Relaxed structures from a DFT study of Co on Cu's site at the 1/2⟨110⟩ edge dislocation in Cu (Fm-3m)

They can include metastable forms and reference structures, such as a clean host or a free molecule. Learned potentials proposed many of the starting structures, and made any amorphous part.

The defect in the perfect supercell (CoCu287, net moment 1.2 μB), relaxed in PBEsol with the first 48 atoms held:
288
Lattice="20.1574 0 0 10.0787 18.5157 0 0 0 8.7284" pbc="T T T"
Cu 5.039 6.172 0
Cu 7.559 6.172 0
Cu 10.079 6.172 0
Cu 12.598 6.172 0
Cu 8.819 2.057 0.727
Cu 16.378 8.229 0.727
Cu 18.898 8.229 0.727
Cu 21.417 8.229 0.727
Cu 18.898 14.401 0.727
Cu 7.559 4.115 1.455
Cu 10.079 4.115 1.455
Cu 17.638 10.287 1.455
Cu 20.157 10.287 1.455
Cu 8.819 0 2.182
Cu 6.299 6.172 2.182
Cu 8.819 6.172 2.182
Cu 11.339 6.172 2.182
Cu 18.898 12.344 2.182
Cu 15.118 8.229 2.91
Cu 17.638 8.229 2.91
Cu 20.157 8.229 2.91
Cu 22.677 8.229 2.91
Cu 8.819 4.115 3.637
Cu 18.898 10.287 3.637
Cu 5.039 6.172 4.364
Cu 7.559 6.172 4.364
Cu 10.079 6.172 4.364
Cu 12.598 6.172 4.364
Cu 8.819 2.057 5.092
Cu 16.378 8.229 5.092
Cu 18.898 8.229 5.092
Cu 21.417 8.229 5.092
Cu 18.898 14.401 5.092
Cu 7.559 4.115 5.819
Cu 10.079 4.115 5.819
Cu 17.638 10.287 5.819
Cu 20.157 10.287 5.819
Cu 8.819 0 6.546
Cu 6.299 6.172 6.546
Cu 8.819 6.172 6.546
Cu 11.339 6.172 6.546
Cu 18.898 12.344 6.546
Cu 15.118 8.229 7.274
Cu 17.638 8.229 7.274
Cu 20.157 8.229 7.274
Cu 22.677 8.229 7.274
Cu 8.819 4.115 8.001
Cu 18.898 10.287 8.001
Cu 2.516 -0.001 0
Cu 5.038 0 0
Cu 7.559 0 0
Cu 10.079 0 0
Cu 12.6 -0.001 0
Cu 15.121 -0.002 0
Cu 15.119 6.171 0
Cu 17.638 6.171 0.001
Cu 20.157 6.171 0.001
Cu 22.676 6.171 0
Cu 15.119 12.344 0
Cu 17.638 12.344 0
Cu 20.158 12.344 0
Cu 22.678 12.344 0
Cu 1.258 2.055 0.728
Cu 3.779 2.056 0.727
Cu 6.299 2.057 0.727
Cu 11.339 2.057 0.727
Cu 13.858 2.056 0.727
Cu 16.379 2.054 0.728
Cu 18.898 2.055 0.728
Cu 6.299 8.23 0.727
Cu 8.819 8.23 0.727
Cu 11.339 8.23 0.727
Cu 13.859 8.228 0.727
Cu 23.936 8.228 0.728
Cu 8.82 14.413 0.718
Cu 11.34 14.402 0.726
Cu 13.858 14.402 0.727
Cu 16.378 14.402 0.727
Cu 21.419 14.402 0.727
Cu 23.939 14.401 0.727
Cu 26.457 14.401 0.727
Cu 10.073 16.459 1.445
Cu 27.724 16.459 1.445
Cu 2.52 4.115 1.455
Cu 5.039 4.114 1.455
Cu 12.599 4.114 1.455
Cu 15.118 4.114 1.455
Cu 17.638 4.113 1.456
Cu 20.157 4.113 1.456
Cu 7.559 10.288 1.453
Cu 10.079 10.288 1.454
Cu 12.6 10.286 1.454
Cu 15.118 10.287 1.455
Cu 22.677 10.287 1.455
Cu 25.197 10.286 1.454
Cu 12.595 16.458 1.453
Cu 15.117 16.459 1.455
Cu 17.637 16.459 1.454
Cu 20.158 16.458 1.454
Cu 22.679 16.458 1.455
Cu 25.2 16.457 1.453
Cu 1.257 -0.001 2.183
Cu 3.778 0 2.182
Cu 6.298 0 2.182
Cu 11.34 0 2.181
Cu 13.86 -0.001 2.182
Cu 18.897 0 2.185
Cu 3.78 6.172 2.183
Cu 13.858 6.172 2.183
Cu 16.378 6.171 2.183
Cu 18.898 6.171 2.182
Cu 21.417 6.172 2.182
Cu 8.819 12.347 2.179
Cu 11.339 12.345 2.18
Cu 13.858 12.345 2.182
Cu 16.378 12.344 2.182
Cu 21.418 12.344 2.182
Cu 23.938 12.344 2.182
Cu 26.457 12.344 2.18
Cu 26.459 18.514 2.183
Cu 2.519 2.057 2.909
Cu 5.039 2.057 2.91
Cu 7.559 2.058 2.909
Cu 10.079 2.057 2.909
Cu 12.599 2.057 2.91
Cu 15.118 2.056 2.909
Cu 17.637 2.056 2.911
Cu 20.157 2.056 2.911
Cu 5.04 8.23 2.91
Cu 7.559 8.23 2.909
Cu 10.079 8.23 2.909
Cu 12.598 8.23 2.91
Cu 10.078 14.403 2.905
Cu 12.597 14.403 2.909
Cu 15.118 14.402 2.909
Cu 17.638 14.402 2.91
Cu 20.158 14.401 2.909
Cu 22.678 14.401 2.91
Cu 25.199 14.402 2.909
Cu 27.718 14.403 2.906
Cu 3.779 4.114 3.637
Cu 6.299 4.115 3.637
Cu 11.339 4.115 3.637
Cu 13.858 4.114 3.637
Cu 16.378 4.113 3.638
Cu 18.897 4.114 3.638
Cu 21.416 4.114 3.637
Cu 6.3 10.287 3.636
Cu 8.819 10.287 3.635
Cu 11.338 10.288 3.636
Cu 13.858 10.287 3.636
Cu 16.378 10.286 3.637
Cu 21.418 10.286 3.637
Cu 23.938 10.287 3.636
Cu 11.336 16.459 3.637
Cu 13.856 16.459 3.636
Cu 16.377 16.459 3.637
Cu 18.898 16.458 3.637
Cu 21.418 16.458 3.636
Cu 23.939 16.458 3.637
Cu 26.46 16.458 3.636
Cu 28.976 16.459 3.636
Cu -0.001 -0.002 4.367
Cu 2.518 0 4.364
Cu 5.038 0 4.364
Cu 7.559 0 4.364
Cu 10.079 0 4.364
Cu 12.599 -0.001 4.364
Cu 15.12 -0.002 4.364
Cu 17.638 -0.002 4.368
Cu 15.118 6.171 4.364
Cu 17.638 6.172 4.365
Cu 20.158 6.171 4.365
Cu 22.677 6.171 4.364
Cu 7.56 12.345 4.362
Cu 10.079 12.345 4.362
Cu 12.598 12.345 4.364
Cu 15.118 12.345 4.364
Cu 17.638 12.344 4.364
Cu 20.158 12.344 4.364
Cu 22.678 12.344 4.364
Cu 25.198 12.344 4.364
Cu 1.259 2.057 5.093
Cu 3.779 2.057 5.092
Cu 6.299 2.057 5.092
Cu 11.338 2.057 5.091
Cu 13.858 2.056 5.092
Cu 16.377 2.056 5.093
Cu 18.897 2.054 5.094
Cu 6.299 8.23 5.091
Cu 8.819 8.23 5.091
Cu 11.338 8.23 5.091
Cu 13.858 8.229 5.091
Cu 23.936 8.229 5.091
Cu 8.819 14.401 5.088
Cu 11.336 14.403 5.09
Cu 13.856 14.402 5.091
Cu 16.377 14.401 5.092
Cu 21.419 14.401 5.092
Cu 23.939 14.401 5.091
Cu 26.46 14.402 5.09
Cu 2.52 4.115 5.82
Cu 5.039 4.114 5.819
Cu 12.599 4.114 5.819
Cu 15.117 4.115 5.82
Cu 17.637 4.113 5.82
Cu 20.157 4.113 5.82
Cu 7.559 10.288 5.817
Cu 10.079 10.289 5.818
Cu 12.599 10.287 5.818
Cu 15.118 10.287 5.819
Cu 22.677 10.287 5.819
Cu 25.197 10.286 5.818
Cu 10.071 16.459 5.827
Cu 12.595 16.459 5.82
Cu 15.116 16.459 5.818
Cu 17.637 16.459 5.819
Cu 20.158 16.458 5.819
Cu 22.679 16.458 5.818
Cu 25.2 16.459 5.82
Cu 27.722 16.458 5.827
Cu 1.259 0 6.546
Cu 3.777 0 6.547
Cu 6.298 0 6.546
Cu 11.339 -0.001 6.547
Cu 13.859 -0.001 6.547
Cu 16.377 0 6.547
Cu 3.78 6.173 6.546
Cu 13.858 6.173 6.547
Cu 16.378 6.171 6.547
Cu 18.898 6.171 6.547
Cu 21.417 6.171 6.547
Cu 8.819 12.347 6.545
Cu 11.338 12.347 6.545
Cu 13.858 12.345 6.546
Cu 16.378 12.345 6.547
Cu 21.418 12.344 6.546
Cu 23.938 12.345 6.546
Cu 26.458 12.346 6.545
Cu 28.976 18.505 6.555
Cu 2.519 2.057 7.275
Cu 5.039 2.057 7.274
Cu 7.558 2.058 7.274
Cu 10.078 2.057 7.274
Cu 12.598 2.057 7.274
Cu 15.118 2.056 7.275
Cu 17.638 2.054 7.274
Cu 20.156 2.053 7.275
Cu 5.04 8.23 7.274
Cu 7.559 8.23 7.273
Cu 10.079 8.23 7.273
Cu 12.598 8.23 7.274
Cu 10.072 14.411 7.274
Cu 12.595 14.403 7.273
Cu 15.116 14.402 7.273
Cu 17.638 14.401 7.274
Cu 20.158 14.401 7.274
Cu 22.679 14.401 7.274
Cu 25.2 14.403 7.273
Cu 27.722 14.411 7.274
Cu 3.779 4.115 8.001
Cu 6.299 4.115 8.001
Cu 11.338 4.115 8.001
Cu 13.858 4.114 8.002
Cu 16.378 4.112 8.002
Cu 18.898 4.114 8.002
Cu 21.416 4.112 8.001
Cu 6.301 10.289 8
Cu 8.819 10.287 8
Cu 11.338 10.289 8
Cu 13.859 10.287 8.001
Cu 16.378 10.286 8.001
Cu 21.417 10.286 8.001
Cu 23.937 10.287 8.001
Cu 11.326 16.458 8.001
Cu 13.855 16.459 8.001
Cu 16.377 16.459 8.001
Cu 18.898 16.458 8.001
Cu 21.418 16.458 8.001
Cu 23.94 16.458 8.001
Cu 26.469 16.459 8.001
Co 28.976 16.459 8
Cu 7.561 12.348 8.726
Cu 10.079 12.347 8.727
Cu 12.599 12.345 8.727
Cu 25.198 12.344 8.727
Cu 10.073 18.506 8.727
Cu 27.723 18.506 8.727
